Relaxed structures from a DFT study of these cases:
- HfCl4 adsorbed on a full inhibitor layer of butylphosphonic acid (bound by BuPO3H2 + OH* → PC4H10O3* + H2O; 3.4 per nm²), less one molecule per cell, on amorphous SiO2 with 4.1 OH per nm²
- the reaction [C4H9O3P]H* + HfCl4 → [C4H9O3P]HfCl3* + HCl at a full inhibitor layer of butylphosphonic acid (bound by BuPO3H2 + OH* → PC4H10O3* + H2O; 3.4 per nm²), less one molecule per cell, on amorphous SiO2 with 4.1 OH per nm²
- the reaction O-H* + HfCl4 → O-HfCl3* + HCl at a full inhibitor layer of butylphosphonic acid (bound by BuPO3H2 + OH* → PC4H10O3* + H2O; 3.4 per nm²) on amorphous SiO2 with 4.1 OH per nm²
- the reaction O-H* + HfCl4 → O-HfCl3* + HCl at a full inhibitor layer of butylphosphonic acid (bound by BuPO3H2 + OH* → PC4H10O3* + H2O; 3.4 per nm²), less one molecule per cell, on amorphous SiO2 with 4.1 OH per nm²
- the reaction [C4H9O3P]H* + HfCl4 → [C4H9O3P]HfCl3* + HCl at a full inhibitor layer of butylphosphonic acid (bound by BuPO3H2 + OH* → PC4H10O3* + H2O; 3.4 per nm²) on amorphous SiO2 with 4.1 OH per nm²
- HfCl4 adsorbed on a full inhibitor layer of butylphosphonic acid (bound by BuPO3H2 + OH* → PC4H10O3* + H2O; 3.4 per nm²) on amorphous SiO2 with 4.1 OH per nm²

They can include metastable forms and reference structures, such as a clean host or a free molecule. Learned potentials proposed many of the starting structures, and made any amorphous part.

A slab (C20Cl4H57HfO70P5Si29), relaxed in r2SCAN+rVV10 with the first 34 atoms held:
186
Lattice="12.0481 0 0 -0.1842 12.0409 0 0 0 30" pbc="T T F"
H 6.495 8.504 6
H 1.397 2.37 6.221
H 5.891 4.253 6.189
H 11.44 11.547 6.236
O 0.269 11.591 6.618
O 0.771 2.226 6.933
O 8.161 3.645 7.092
H 10.633 4.226 7.212
Si 6.606 3.958 7.436
Si 6.571 8.685 7.449
Si 0.771 0.764 7.654
O 7.192 10.182 7.744
H 2.94 4.14 7.884
Si 9.444 3.98 8.027
O 5.941 2.668 8.148
O 7.549 7.546 8.092
O 5.076 8.57 8.086
O 2.237 0.405 8.21
O 6.488 5.182 8.481
O 9.145 0.083 8.704
O 11.695 0.874 8.784
O 9.067 5.368 8.81
O 3.884 10.753 8.875
O 9.703 2.679 8.951
Si 7.654 6.183 8.968
Si 7.948 10.878 9.001
Si 3.326 0.06 9.346
Si 10.2 1.178 9.301
Si 4.285 9.267 9.312
O 8.806 9.659 9.647
O 2.968 8.441 9.835
O 6.863 11.426 10.101
O 5.329 9.28 10.562
O 2.308 11.819 10.685
Si 2.992 4.301 9.333
O 2.998 5.896 9.476
O 4.474 1.163 9.663
Si 5.353 2.523 9.662
O 4.358 3.742 9.987
O 1.773 3.62 10.161
O 7.291 6.484 10.503
Si 2.848 7.029 10.585
O 6.52 2.668 10.797
O 10.319 1.084 10.905
Si 9.183 9.486 11.22
O 1.407 6.812 11.304
O 10.665 10.032 11.46
O 11.725 3.229 11.591
O 4.127 7.042 11.593
Si 1.288 3.316 11.681
O 9.006 7.973 11.746
Si 7.086 11.483 11.714
O 9.044 3.151 11.804
Si 7.672 7.069 11.948
Si 4.981 8.396 11.925
O 7.901 0.874 12.039
Si 10.448 2.314 11.967
Si 7.595 2.446 11.988
Si 2.002 0.32 12.117
O 8.162 10.365 12.105
O 2.01 1.95 12.212
O 0.296 11.897 12.25
O 6.413 7.936 12.533
O 1.655 4.584 12.658
Si 1.133 6.121 12.747
Si 11.467 10.642 12.716
O 5.845 11.313 12.747
O 8.043 5.855 12.932
O 3.994 9.257 12.881
O 0.399 9.418 13.132
O 11.633 6.154 13.287
O 2.693 11.609 13.257
O 10.729 1.746 13.44
O 7.041 2.801 13.493
H 5.64 4.219 13.589
O 5.297 5.096 13.831
O 1.858 7.156 13.785
Si 3.329 10.285 13.948
O 10.499 11.214 13.883
Si 1.103 8.529 14.28
Si 5.874 11.354 14.394
Si 10.254 0.617 14.506
Si 8.486 5.565 14.452
O 9.269 4.168 14.566
O 8.682 0.913 14.684
H 4.181 7.168 14.707
Si 7.39 1.865 14.816
Si 11.192 6.613 14.788
O 6.159 0.823 14.926
O 9.575 6.746 14.896
O 2.253 9.486 14.88
O 7.06 10.387 14.901
O 4.484 10.768 14.948
O 11.92 8.009 15.214
P 5.598 5.424 15.359
O 7.181 5.705 15.412
H 9.527 3.989 15.507
C 4.788 7.01 15.602
H 5.554 7.788 15.633
H 8.614 7.993 15.724
O 11.021 0.978 15.896
O 11.746 5.509 15.866
O 7.49 2.773 16.148
H 0.604 11.12 16.061
O 7.854 8.402 16.178
P 7.89 9.982 16.204
O 9.248 10.543 16.153
O 5.196 4.361 16.291
H 3.211 6.195 16.831
H 3.301 7.958 16.818
C 3.905 7.044 16.856
H 11.382 10.237 16.899
H 2.827 11.252 16.885
C 0.116 10.988 17.033
O 9.909 4.298 17.126
P 11.466 0.47 17.328
P 11.11 5.137 17.276
H 5.07 2.645 17.372
H 5.906 9.873 17.47
H 1.177 4.405 17.572
H 10.259 7.323 17.647
C 6.878 10.355 17.614
H 6.717 11.436 17.636
O 5.676 1.949 17.696
P 7.179 2.402 17.678
O 0.31 1.542 17.913
H 1.371 9.514 17.938
C 2.472 11.359 17.915
O 0.271 4.36 17.96
H 7.163 4.751 17.999
H 2.477 0.383 18.062
O 8.015 1.261 18.124
C 1.169 10.584 18.069
O 10.26 0.18 18.22
H 9.384 0.721 18.177
Cl 2.837 3.247 18.247
H 5.323 6.125 18.181
C 10.932 6.654 18.197
C 4.681 7.011 18.167
H 11.923 7.124 18.202
H 5.347 7.88 18.215
C 7.364 3.89 18.639
H 3.842 9.856 18.66
H 4.438 11.518 18.79
H 8.417 3.924 18.925
H 7.68 8.812 18.898
C 7.554 9.901 18.913
C 3.551 10.889 18.871
H 8.557 10.338 18.958
H 0.778 10.7 19.085
H 3.188 6.049 19.407
C 3.756 6.981 19.375
H 3.044 7.81 19.351
Hf 0.812 2.698 19.596
H 5.41 3.936 19.573
H 9.381 6.135 19.602
C 10.434 6.433 19.629
C 6.46 3.883 19.876
H 3.209 10.932 19.908
H 10.981 5.608 20.091
H 10.032 8.508 20.068
H 5.773 9.866 20.122
H 6.634 11.395 20.143
Cl 10.558 2.804 20.169
C 6.773 10.309 20.155
H 6.7 5.986 20.26
H 4.314 7.057 20.31
H 6.579 2.94 20.42
C 10.608 7.677 20.491
H 11.661 7.981 20.466
C 6.785 5.042 20.813
Cl 1.567 0.936 20.916
Cl 1.345 4.53 21.029
H 7.83 4.962 21.132
C 7.48 9.884 21.433
H 7.583 8.798 21.479
H 8.483 10.315 21.489
H 4.821 5.122 21.731
C 10.188 7.415 21.93
C 5.87 5.065 22.029
H 9.146 7.091 21.982
H 6.929 10.204 22.318
H 10.802 6.626 22.37
H 10.29 8.309 22.546
H 5.992 4.156 22.623
H 6.085 5.917 22.677

A slab (C20Cl4H57HfO70P5Si29), relaxed in r2SCAN+rVV10 with the first 34 atoms held:
186
Lattice="12.0481 0 0 -0.1842 12.0409 0 0 0 30" pbc="T T F"
H 6.495 8.504 6
H 1.397 2.37 6.221
H 5.891 4.253 6.189
H 11.44 11.547 6.236
O 0.269 11.591 6.618
O 0.771 2.226 6.933
O 8.161 3.645 7.092
H 10.633 4.226 7.212
Si 6.606 3.958 7.436
Si 6.571 8.685 7.449
Si 0.771 0.764 7.654
O 7.192 10.182 7.744
H 2.94 4.14 7.884
Si 9.444 3.98 8.027
O 5.941 2.668 8.148
O 7.549 7.546 8.092
O 5.076 8.57 8.086
O 2.237 0.405 8.21
O 6.488 5.182 8.481
O 9.145 0.083 8.704
O 11.695 0.874 8.784
O 9.067 5.368 8.81
O 3.884 10.753 8.875
O 9.703 2.679 8.951
Si 7.654 6.183 8.968
Si 7.948 10.878 9.001
Si 3.326 0.06 9.346
Si 10.2 1.178 9.301
Si 4.285 9.267 9.312
O 8.806 9.659 9.647
O 2.968 8.441 9.835
O 6.863 11.426 10.101
O 5.329 9.28 10.562
O 2.308 11.819 10.685
Si 3.012 4.301 9.332
O 3.027 5.897 9.47
O 4.475 1.161 9.661
Si 5.363 2.515 9.667
O 4.377 3.741 9.988
O 1.793 3.622 10.158
O 7.303 6.466 10.514
Si 2.857 7.026 10.579
O 6.526 2.629 10.808
O 10.327 1.087 10.9
Si 9.198 9.471 11.208
O 1.41 6.802 11.282
O 10.694 9.994 11.422
O 11.718 3.27 11.544
O 4.128 7.045 11.597
Si 1.284 3.324 11.67
O 9.013 7.962 11.742
Si 7.114 11.484 11.714
O 9.039 3.167 11.785
Si 10.451 2.346 11.924
Si 4.981 8.401 11.928
Si 7.599 2.445 12.011
Si 7.673 7.071 11.955
Si 2.003 0.311 12.126
O 7.932 0.868 12.076
O 8.183 10.356 12.09
O 1.967 1.941 12.204
O 0.315 11.838 12.308
O 6.415 7.943 12.53
O 1.658 4.587 12.653
Si 1.149 6.13 12.736
Si 11.434 10.603 12.718
O 5.889 11.302 12.768
O 4.014 9.265 12.895
O 8.021 5.894 12.996
O 0.298 9.367 13.227
O 2.742 11.632 13.248
O 11.657 6.177 13.293
O 10.758 1.77 13.384
O 7.096 2.8 13.521
O 1.894 7.177 13.749
O 10.354 11.189 13.782
Si 3.359 10.308 13.954
Si 1.13 8.515 14.314
Si 10.319 0.626 14.438
Si 5.932 11.345 14.41
Si 8.485 5.685 14.519
O 9.193 4.244 14.663
O 8.821 1.072 14.832
Si 7.443 1.904 14.84
O 5.062 5.068 14.79
Si 11.245 6.579 14.818
O 9.64 6.807 14.923
O 2.261 9.521 14.865
O 7.136 10.389 14.938
O 6.269 0.802 14.967
O 4.53 10.774 14.952
H 4.395 4.406 15.073
O -0.016 7.918 15.319
H 9.577 4.009 15.526
O 7.25 5.986 15.514
O 11.386 0.751 15.645
H 5.16 7.934 15.648
O 11.73 5.354 15.781
H 3 6.868 15.922
H 8.769 8.219 15.895
P 5.795 5.653 16.068
O 7.419 2.826 16.202
Cl 3.267 2.959 16.361
O 8.032 8.578 16.418
P 7.846 10.147 16.356
C 5.044 7.22 16.47
O 9.104 10.904 16.467
C 3.567 7.009 16.845
H 11.558 10.49 16.809
P 11.604 0.755 17.206
O 10.471 3.802 17.196
O 5.811 4.753 17.227
P 11.588 4.888 17.282
H 5.617 7.596 17.322
H 3.309 9.122 17.255
O 0.761 1.642 17.414
H 3.463 6.082 17.419
H 5.749 9.749 17.361
H 6.202 11.441 17.438
H 4.988 2.537 17.501
H 10.525 2.823 17.579
H 1.899 8.145 17.593
C 6.579 10.425 17.582
P 7.158 2.417 17.708
C 2.993 8.161 17.676
C 11.825 11.107 17.669
O 0.86 4.435 17.797
H 9.892 6.426 17.775
H 0.869 11.118 17.765
H 8.958 1.129 17.902
O 10.39 1.399 17.866
O 5.699 1.968 17.893
H 11.485 7.163 17.931
O 7.928 1.107 17.967
C 10.902 6.269 18.177
H 8.298 4.398 18.287
Hf 2.018 2.778 18.588
H 10.111 10.424 18.767
C 7.695 3.686 18.854
C 11.186 10.529 18.933
H 11.584 9.512 19.049
C 7.065 10.257 19.022
H 6.786 4.211 19.148
C 3.379 8.068 19.146
Cl 3.092 0.748 19.239
H 7.326 9.208 19.207
H 7.979 10.841 19.167
H 4.464 8.03 19.275
Cl 3.579 4.256 19.63
H 2.976 7.158 19.594
C 10.846 6.041 19.692
H 3.011 8.929 19.708
H 9.337 2.59 19.787
H 5.77 11.77 19.814
H 10.612 4.995 19.911
H 5.086 10.169 19.865
H 8.821 6.697 19.972
C 6.015 10.724 20.022
H 11.189 0.265 20.13
C 8.443 3.147 20.079
H 11.841 6.21 20.114
H 10.002 7.988 20.067
C 11.45 11.311 20.212
H 0.477 11.473 20.332
Cl 0.42 2.801 20.378
C 9.817 6.948 20.358
H 7.208 1.424 20.487
H 8.799 4.022 20.632
C 7.583 2.306 21.015
H 6.7 2.883 21.311
H 9.814 10.419 21.33
C 10.889 10.596 21.433
C 6.482 10.566 21.461
H 11.37 9.624 21.577
H 7.403 11.127 21.636
H 6.683 9.517 21.697
C 9.835 6.824 21.874
H 9.232 1.261 21.959
C 8.369 1.87 22.243
H 9.637 5.796 22.187
H 5.732 10.929 22.164
H 10.81 7.106 22.276
H 9.085 7.468 22.335
H 11.045 11.18 22.342
H 8.749 2.735 22.793
H 7.752 1.285 22.926

A slab (C20H57O70P5Si29), relaxed in r2SCAN+rVV10 with the first 34 atoms held:
181
Lattice="12.0481 0 0 -0.1842 12.0409 0 0 0 30" pbc="T T F"
H 6.495 8.504 6
H 1.397 2.37 6.221
H 5.891 4.253 6.189
H 11.44 11.547 6.236
O 0.269 11.591 6.618
O 0.771 2.226 6.933
O 8.161 3.645 7.092
H 10.633 4.226 7.212
Si 6.606 3.958 7.436
Si 6.571 8.685 7.449
Si 0.771 0.764 7.654
O 7.192 10.182 7.744
H 2.94 4.14 7.884
Si 9.444 3.98 8.027
O 5.941 2.668 8.148
O 7.549 7.546 8.092
O 5.076 8.57 8.086
O 2.237 0.405 8.21
O 6.488 5.182 8.481
O 9.145 0.083 8.704
O 11.695 0.874 8.784
O 9.067 5.368 8.81
O 3.884 10.753 8.875
O 9.703 2.679 8.951
Si 7.654 6.183 8.968
Si 7.948 10.878 9.001
Si 3.326 0.06 9.346
Si 10.2 1.178 9.301
Si 4.285 9.267 9.312
O 8.806 9.659 9.647
O 2.968 8.441 9.835
O 6.863 11.426 10.101
O 5.329 9.28 10.562
O 2.308 11.819 10.685
Si 2.99 4.3 9.332
O 2.99 5.895 9.477
O 4.472 1.166 9.663
Si 5.352 2.526 9.661
O 4.358 3.746 9.986
O 1.778 3.607 10.159
O 7.298 6.478 10.508
Si 2.848 7.029 10.586
O 6.522 2.679 10.785
O 10.339 1.09 10.9
Si 9.202 9.489 11.216
O 1.412 6.807 11.314
O 10.69 10.016 11.472
O 11.731 3.257 11.597
O 4.135 7.038 11.587
Si 1.296 3.313 11.683
O 9.017 7.975 11.739
Si 7.108 11.494 11.713
O 9.049 3.17 11.773
Si 10.45 2.333 11.946
Si 7.675 7.086 11.945
Si 4.985 8.397 11.927
O 7.909 0.893 12.011
Si 7.597 2.468 11.977
Si 2.016 0.303 12.13
O 8.195 10.384 12.1
O 1.994 1.936 12.216
O 0.328 11.839 12.309
O 6.431 7.972 12.518
O 1.706 4.58 12.654
Si 1.166 6.118 12.765
Si 11.465 10.603 12.76
O 5.892 11.311 12.777
O 4.011 9.254 12.893
O 8.009 5.891 12.967
O 0.332 9.354 13.234
O 2.745 11.615 13.256
O 10.728 1.747 13.408
O 11.689 6.125 13.35
O 7.067 2.819 13.48
O 1.918 7.159 13.777
O 10.473 11.199 13.898
H 4.565 5.112 13.957
Si 3.359 10.287 13.961
O 5.176 5.823 14.187
Si 1.142 8.493 14.338
Si 5.913 11.362 14.421
Si 10.255 0.627 14.486
O 9.329 4.222 14.506
Si 8.552 5.635 14.454
O 8.684 0.924 14.649
Si 7.4 1.883 14.782
Si 11.249 6.553 14.87
O 9.635 6.809 14.871
O 2.272 9.503 14.888
O 6.175 0.837 14.954
O 7.112 10.411 14.962
O 4.523 10.759 14.962
H 10.001 4.095 15.188
O -0.008 7.904 15.336
O 7.31 5.746 15.499
P 5.733 5.674 15.67
O 11.054 1.043 15.827
H 8.81 8.172 15.805
O 11.557 5.338 15.893
H 5.544 8.018 15.879
H 3.219 7.13 15.986
O 7.545 2.81 16.1
O 5.253 4.442 16.322
O 8.067 8.542 16.315
P 7.931 10.117 16.304
H 11.615 10.599 16.35
O 9.218 10.829 16.33
C 5.295 7.169 16.523
H 1.171 11.236 16.779
C 3.814 7.137 16.902
C 0.14 11.114 17.124
P 11.665 0.717 17.254
H 3.678 9.253 17.346
H 5.412 3.194 17.392
H 3.579 6.201 17.408
H 5.946 7.233 17.4
P -0.069 5.309 17.481
H 5.926 9.794 17.528
O 0.626 1.763 17.587
H 6.498 11.469 17.567
P 7.387 2.486 17.651
O 1.339 5.674 17.658
C 6.81 10.425 17.653
H 0.039 3.042 17.791
H 10.988 7.441 17.803
H 2.294 8.29 17.835
C 3.387 8.297 17.796
O 5.847 2.46 17.907
O 11.491 3.91 17.922
O 8.021 1.201 18.029
H 9.132 3.99 17.968
H 9.796 6.155 18.003
H 9.542 0.843 18.063
H 7.561 4.789 18.167
C 10.822 6.453 18.247
H 0.392 9.279 18.196
O 10.512 0.687 18.291
C 8.145 3.902 18.432
C 0.086 10.307 18.421
H 11.094 10.259 18.76
C 7.479 10.204 19.012
H 8.47 10.669 19.005
C 3.929 8.176 19.213
H 5.023 8.167 19.239
H 7.635 9.131 19.172
H 2.007 10.892 19.181
C 0.969 10.861 19.532
H 3.579 7.249 19.672
H 0.69 11.898 19.742
C 11.02 6.52 19.762
H 3.6 9.008 19.839
C 8.306 3.762 19.948
H -0.015 6.877 19.974
H 10.09 8.438 20.047
H 6.583 11.87 20
H 5.647 10.39 20.128
H 8.937 2.892 20.157
H 10.959 5.51 20.181
H 8.989 7.083 20.192
C 6.665 10.791 20.157
H 8.861 4.635 20.304
H 6.329 4.47 20.42
C 10.001 7.422 20.448
H 6.48 2.73 20.452
H 1.146 8.989 20.612
C 6.997 3.655 20.721
C 0.867 10.029 20.802
H 11.892 10.033 21.186
C 7.299 10.5 21.509
H 1.52 10.411 21.589
H 8.318 10.894 21.555
H 7.353 9.423 21.692
C 10.173 7.439 21.959
C 7.225 3.698 22.225
H 11.177 7.771 22.233
H 6.73 10.948 22.325
H 10.031 6.44 22.379
H 9.458 8.11 22.438
H 7.887 2.89 22.543
H 7.69 4.641 22.523
H 6.288 3.598 22.774

A slab (C20H57O70P5Si29), relaxed in r2SCAN+rVV10 with the first 34 atoms held:
181
Lattice="12.0481 0 0 -0.1842 12.0409 0 0 0 30" pbc="T T F"
H 6.495 8.504 6
H 1.397 2.37 6.221
H 5.891 4.253 6.189
H 11.44 11.547 6.236
O 0.269 11.591 6.618
O 0.771 2.226 6.933
O 8.161 3.645 7.092
H 10.633 4.226 7.212
Si 6.606 3.958 7.436
Si 6.571 8.685 7.449
Si 0.771 0.764 7.654
O 7.192 10.182 7.744
H 2.94 4.14 7.884
Si 9.444 3.98 8.027
O 5.941 2.668 8.148
O 7.549 7.546 8.092
O 5.076 8.57 8.086
O 2.237 0.405 8.21
O 6.488 5.182 8.481
O 9.145 0.083 8.704
O 11.695 0.874 8.784
O 9.067 5.368 8.81
O 3.884 10.753 8.875
O 9.703 2.679 8.951
Si 7.654 6.183 8.968
Si 7.948 10.878 9.001
Si 3.326 0.06 9.346
Si 10.2 1.178 9.301
Si 4.285 9.267 9.312
O 8.806 9.659 9.647
O 2.968 8.441 9.835
O 6.863 11.426 10.101
O 5.329 9.28 10.562
O 2.308 11.819 10.685
Si 2.997 4.298 9.331
O 3.007 5.893 9.468
O 4.473 1.163 9.662
Si 5.356 2.521 9.662
O 4.362 3.741 9.991
O 1.781 3.613 10.159
O 7.31 6.47 10.513
Si 2.853 7.026 10.576
O 6.525 2.66 10.791
O 10.328 1.085 10.901
Si 9.198 9.484 11.214
O 1.408 6.809 11.283
O 10.685 10.021 11.45
O 11.723 3.249 11.579
O 4.135 7.035 11.583
Si 1.286 3.314 11.677
O 9.025 7.971 11.742
Si 7.103 11.486 11.713
O 9.043 3.16 11.787
Si 10.447 2.327 11.95
Si 4.991 8.391 11.926
O 7.911 0.878 12.038
Si 7.594 2.454 11.991
Si 7.69 7.073 11.954
Si 2.006 0.308 12.125
O 8.183 10.37 12.099
O 1.993 1.942 12.215
O 0.31 11.861 12.291
O 6.436 7.959 12.515
O 1.669 4.59 12.648
Si 1.126 6.129 12.729
Si 11.455 10.617 12.735
O 5.876 11.305 12.766
O 4.015 9.244 12.897
O 8.046 5.889 12.979
O 0.347 9.383 13.198
O 11.631 6.184 13.264
O 2.721 11.602 13.252
O 10.743 1.742 13.409
O 7.056 2.805 13.49
H 4.528 5.116 13.785
O 1.878 7.154 13.759
O 10.445 11.19 13.869
Si 3.346 10.278 13.955
O 5.138 5.805 14.076
Si 1.112 8.5 14.31
Si 5.899 11.356 14.408
Si 10.275 0.621 14.482
Si 8.524 5.561 14.48
O 9.275 4.154 14.567
O 8.718 0.954 14.708
Si 7.411 1.887 14.801
Si 11.243 6.535 14.819
O 2.264 9.479 14.881
O 7.089 10.389 14.942
O 6.197 0.821 14.951
O 9.628 6.708 14.968
O 4.504 10.768 14.957
O -0.063 7.923 15.284
H 9.657 3.928 15.473
O 7.221 5.715 15.461
P 5.646 5.574 15.566
O 11.856 5.353 15.737
O 11.153 0.928 15.803
H 8.733 8.12 15.843
H 5.364 7.901 15.888
H 3.062 6.941 16.008
O 7.497 2.803 16.134
O 5.154 4.306 16.135
O 7.979 8.509 16.321
P 7.881 10.089 16.295
O 9.178 10.78 16.341
C 5.152 7.015 16.496
H 11.38 10.404 16.564
H 1.011 10.95 16.776
O 10.284 3.794 16.929
C 3.68 6.952 16.91
P 11.501 4.637 17.129
P 11.688 0.604 17.249
H 5.208 2.857 17.234
C 0.013 10.942 17.225
H 3.522 9.066 17.319
H 3.486 6.005 17.424
H 5.818 7.066 17.363
H 5.846 9.853 17.5
H 6.491 11.5 17.548
O 0.79 1.511 17.555
H 0.736 2.819 17.556
O 0.727 3.926 17.572
C 6.759 10.442 17.634
P 7.24 2.492 17.668
O 5.696 2.187 17.765
C 3.276 8.118 17.81
H 10.362 6.57 17.899
H 2.185 8.113 17.917
H 6.875 4.778 18.002
H 9.588 0.988 18.077
H 0.056 6.686 18.139
O 8.034 1.346 18.167
C 11.244 6.016 18.249
O 10.542 0.743 18.279
H 8.557 4.333 18.301
H 0.261 9.205 18.447
C 7.521 4.048 18.495
C 0.044 10.269 18.599
C 7.407 10.19 18.997
H 11.093 10.317 19.044
H 8.396 10.658 19.012
H 5.003 8.106 19.144
H 7.56 9.113 19.137
H 2.059 10.832 19.087
C 3.912 8.055 19.193
C 1.069 10.861 19.558
C 11.075 5.611 19.712
H 3.647 7.123 19.7
H 0.85 11.92 19.722
H 10.246 4.901 19.811
H 3.58 8.884 19.82
C 7.204 3.993 19.99
H -0.076 5.078 20.042
H 6.498 11.836 20.011
H 6.232 3.514 20.149
H 6.434 5.996 20.072
H 5.556 10.357 20.088
C 6.575 10.753 20.143
H 9.936 7.352 20.262
H 8.143 5.877 20.435
H 7.945 3.372 20.502
H 11.66 7.526 20.486
C 7.177 5.389 20.604
C 10.831 6.82 20.607
H 1.361 9.075 20.758
C 1.103 10.129 20.892
H 0.129 10.169 21.385
C 7.187 10.43 21.499
H 1.839 10.565 21.571
H 8.199 10.835 21.575
H 7.25 9.349 21.652
C 6.854 5.373 22.091
C 10.683 6.445 22.074
H 9.851 5.752 22.219
H 5.864 4.945 22.269
H 6.597 10.848 22.316
H 11.587 5.957 22.445
H 6.865 6.378 22.514
H 7.577 4.769 22.644
H 10.497 7.324 22.694

A slab (C20H57O70P5Si29), relaxed in r2SCAN+rVV10 with the first 34 atoms held:
181
Lattice="12.0481 0 0 -0.1842 12.0409 0 0 0 30" pbc="T T F"
H 6.495 8.504 6
H 1.397 2.37 6.221
H 5.891 4.253 6.189
H 11.44 11.547 6.236
O 0.269 11.591 6.618
O 0.771 2.226 6.933
O 8.161 3.645 7.092
H 10.633 4.226 7.212
Si 6.606 3.958 7.436
Si 6.571 8.685 7.449
Si 0.771 0.764 7.654
O 7.192 10.182 7.744
H 2.94 4.14 7.884
Si 9.444 3.98 8.027
O 5.941 2.668 8.148
O 7.549 7.546 8.092
O 5.076 8.57 8.086
O 2.237 0.405 8.21
O 6.488 5.182 8.481
O 9.145 0.083 8.704
O 11.695 0.874 8.784
O 9.067 5.368 8.81
O 3.884 10.753 8.875
O 9.703 2.679 8.951
Si 7.654 6.183 8.968
Si 7.948 10.878 9.001
Si 3.326 0.06 9.346
Si 10.2 1.178 9.301
Si 4.285 9.267 9.312
O 8.806 9.659 9.647
O 2.968 8.441 9.835
O 6.863 11.426 10.101
O 5.329 9.28 10.562
O 2.308 11.819 10.685
Si 2.992 4.301 9.331
O 3.012 5.896 9.469
O 4.475 1.161 9.663
Si 5.35 2.522 9.66
O 4.356 3.739 9.988
O 1.772 3.62 10.155
O 7.305 6.47 10.514
Si 2.855 7.026 10.579
O 6.515 2.669 10.794
O 10.314 1.082 10.901
Si 9.194 9.482 11.215
O 1.414 6.811 11.288
O 10.681 10.015 11.449
O 11.713 3.242 11.568
O 4.132 7.041 11.591
Si 1.277 3.319 11.673
O 9.009 7.972 11.749
Si 7.097 11.481 11.716
O 9.035 3.157 11.798
Si 4.983 8.397 11.923
O 7.892 0.879 12.043
Si 10.442 2.323 11.95
Si 7.587 2.453 11.986
Si 7.677 7.069 11.959
Si 2 0.315 12.12
O 8.182 10.371 12.101
O 1.986 1.946 12.207
O 0.306 11.863 12.278
O 6.415 7.94 12.533
O 1.65 4.585 12.649
Si 1.139 6.128 12.734
Si 11.459 10.614 12.727
O 5.878 11.293 12.778
O 4.006 9.257 12.888
O 8.03 5.885 12.986
O 0.359 9.382 13.178
O 11.64 6.197 13.258
O 2.717 11.62 13.252
O 10.737 1.737 13.406
O 7.027 2.806 13.492
H 5.635 4.226 13.788
O 1.889 7.155 13.766
Si 3.34 10.292 13.948
O 10.458 11.189 13.865
O 5.263 5.084 14.058
Si 1.116 8.502 14.3
Si 5.893 11.353 14.422
Si 10.272 0.614 14.482
Si 8.526 5.581 14.49
O 9.266 4.167 14.57
O 8.708 0.944 14.681
Si 7.409 1.873 14.807
Si 11.251 6.55 14.808
H 4.588 7.445 14.791
O 6.182 0.825 14.949
O 9.636 6.728 14.947
O 2.256 9.495 14.87
O 7.074 10.399 14.983
O 4.493 10.769 14.957
O -0.064 7.94 15.275
H 9.653 3.939 15.475
P 5.663 5.49 15.538
O 7.24 5.753 15.488
O 11.847 5.367 15.735
O 11.126 0.961 15.804
C 4.883 7.088 15.78
H 8.785 8.122 15.762
O 7.488 2.802 16.125
H 5.647 7.774 16.157
H 0.726 10.978 16.227
O 8.044 8.506 16.267
P 7.931 10.082 16.289
O 9.218 10.795 16.287
H 3.043 6.165 16.458
O 5.296 4.499 16.566
H 3.075 7.919 16.574
C 3.676 7.018 16.726
O 10.279 3.81 16.927
H 11.309 10.392 17.014
P 11.46 4.698 17.143
C 0.133 11.034 17.147
P 11.737 0.663 17.224
H 2.897 10.661 17.349
H 5.285 2.943 17.415
O 0.803 1.621 17.5
H 0.723 2.936 17.585
H 6.007 9.717 17.639
P 7.315 2.476 17.679
O 0.686 4.032 17.66
C 6.902 10.342 17.723
H 6.593 11.391 17.735
O 5.774 2.204 17.848
H 7.677 4.806 17.785
H 10.18 6.549 17.875
H 11.911 6.864 17.978
H 2.63 0.14 18.095
H 9.656 0.959 18.084
O 8.099 1.288 18.093
C 11.137 6.119 18.196
C 4.05 6.926 18.202
C 2.439 11.099 18.243
O 10.616 0.735 18.29
H 4.756 6.106 18.347
C 0.997 10.613 18.342
H 0.989 9.518 18.4
C 7.725 4.004 18.525
H 4.566 7.848 18.5
H 8.769 3.907 18.824
H 2.332 5.765 18.813
H 2.098 7.513 18.945
H 8.091 8.988 18.913
C 7.712 10.014 18.983
H 8.585 10.673 19.016
C 2.823 6.704 19.076
H 0.544 10.967 19.276
H 5.777 4.317 19.404
H 4.285 11.116 19.372
H 7.057 6.454 19.511
C 3.264 10.745 19.47
H 3.311 9.664 19.627
C 6.824 4.33 19.716
C 11.115 5.82 19.693
H 10.379 5.04 19.911
H 0.039 5.418 19.993
H 3.082 6.667 20.136
H 9.83 7.473 20.171
H 6.036 9.509 20.238
C 7.153 5.7 20.302
H 11.537 7.843 20.279
C 6.916 10.162 20.272
H 6.541 11.187 20.347
H 2.837 11.191 20.372
H 6.926 3.562 20.49
C 10.793 7.07 20.504
H 8.203 5.72 20.615
H 5.204 6.039 21.178
H 8.132 8.798 21.438
C 6.255 6.061 21.475
C 7.764 9.826 21.491
H 8.635 10.482 21.553
H 6.473 7.059 21.859
C 10.755 6.809 22.002
H 10.005 6.054 22.249
H 6.379 5.353 22.297
H 11.72 6.443 22.36
H 7.197 9.93 22.418
H 10.512 7.715 22.558
